Relaxed crystal structures

LiMg5Ni2O8 (Immm), relaxed in r2SCAN+U:
{"group": "Immm", "cell": {"a": 5.886, "b": 5.865, "c": 8.398}, "sites": [["Ni", "2a", 0, 0, 0], ["Ni", "2b", 0, 0.5, 0.5], ["Li", "2c", 0.5, 0.5, 0], ["Mg", "2d", 0.5, 0, 0.5], ["Mg", "8k", 0.25, 0.25, 0.25], ["O", "4i", 0, 0, 0.2562], ["O", "8n", 0.2317, 0.2332, 0], ["O", "4j", 0.5, 0, 0.2519]]}

LiCuMg5NiO8 (Immm), relaxed in r2SCAN+U:
{"group": "Immm", "cell": {"a": 5.914, "b": 5.898, "c": 8.346}, "sites": [["Cu", "2a", 0, 0, 0], ["Ni", "2b", 0, 0.5, 0.5], ["Li", "2c", 0.5, 0.5, 0], ["Mg", "2d", 0.5, 0, 0.5], ["Mg", "8k", 0.25, 0.25, 0.25], ["O", "4i", 0, 0, 0.2431], ["O", "8n", 0.2412, 0.2426, 0], ["O", "4j", 0.5, 0, 0.2519]]}

NaMg5Ni2O8 (Immm), relaxed in r2SCAN+U:
{"group": "Immm", "cell": {"a": 5.92, "b": 5.892, "c": 8.579}, "sites": [["Ni", "2a", 0, 0, 0], ["Ni", "2b", 0, 0.5, 0.5], ["Na", "2c", 0.5, 0.5, 0], ["Mg", "2d", 0.5, 0, 0.5], ["Mg", "8k", 0.25, 0.25, 0.25], ["O", "4i", 0, 0, 0.2452], ["O", "8n", 0.2295, 0.2307, 0], ["O", "4j", 0.5, 0, 0.2519]]}

NaMg5Ni2O8 (C2/m), relaxed in r2SCAN+U:
{"group": "C2/m", "cell": {"a": 8.371, "b": 8.335, "c": 6.004, "beta": 134.46}, "sites": [["Ni", "2a", 0, 0, 0], ["Ni", "2c", 0, 0, 0.5], ["Na", "2b", 0, 0.5, 0], ["Mg", "2d", 0, 0.5, 0.5], ["Mg", "4e", 0.25, 0.25, 0], ["Mg", "4f", 0.25, 0.25, 0.5], ["O", "4g", 0, 0.2302, 0], ["O", "4i", 0.2318, 0, 0.0005], ["O", "4i", 0.2451, 0, 0.4885], ["O", "4h", 0, 0.2518, 0.5]]}

NaMg5Ni2O8 (R-3m), relaxed in r2SCAN+U:
{"group": "R-3m", "cell": {"a": 2.972, "c": 59.326}, "sites": [["Na", "3a", 0, 0, 0], ["Mg", "3b", 0, 0, 0.5], ["Mg", "6c", 0, 0, 0.1257], ["Mg", "6c", 0, 0, 0.2485], ["Ni", "6c", 0, 0, 0.3772], ["O", "6c", 0, 0, 0.0648], ["O", "6c", 0, 0, 0.1871], ["O", "6c", 0, 0, 0.3064], ["O", "6c", 0, 0, 0.4386]]}

LiMg2NiO4 (C2/m), relaxed in r2SCAN+U:
{"group": "C2/m", "cell": {"a": 8.23, "b": 8.16, "c": 2.948, "beta": 134.37}, "sites": [["Ni", "2a", 0, 0, 0], ["Li", "2b", 0, 0.5, 0], ["Mg", "4e", 0.25, 0.25, 0], ["O", "4g", 0, 0.2365, 0], ["O", "4i", 0.2372, 0, 0.015]]}

NaMg6NiO8 (I4/mmm), relaxed in r2SCAN+U:
{"group": "I4/mmm", "cell": {"a": 5.909, "c": 8.594}, "sites": [["Ni", "2a", 0, 0, 0], ["Na", "2b", 0, 0, 0.5], ["Mg", "4c", 0, 0.5, 0], ["Mg", "8f", 0.25, 0.25, 0.25], ["O", "4e", 0, 0, 0.245], ["O", "8h", 0.231, 0.231, 0], ["O", "4d", 0, 0.5, 0.25]]}
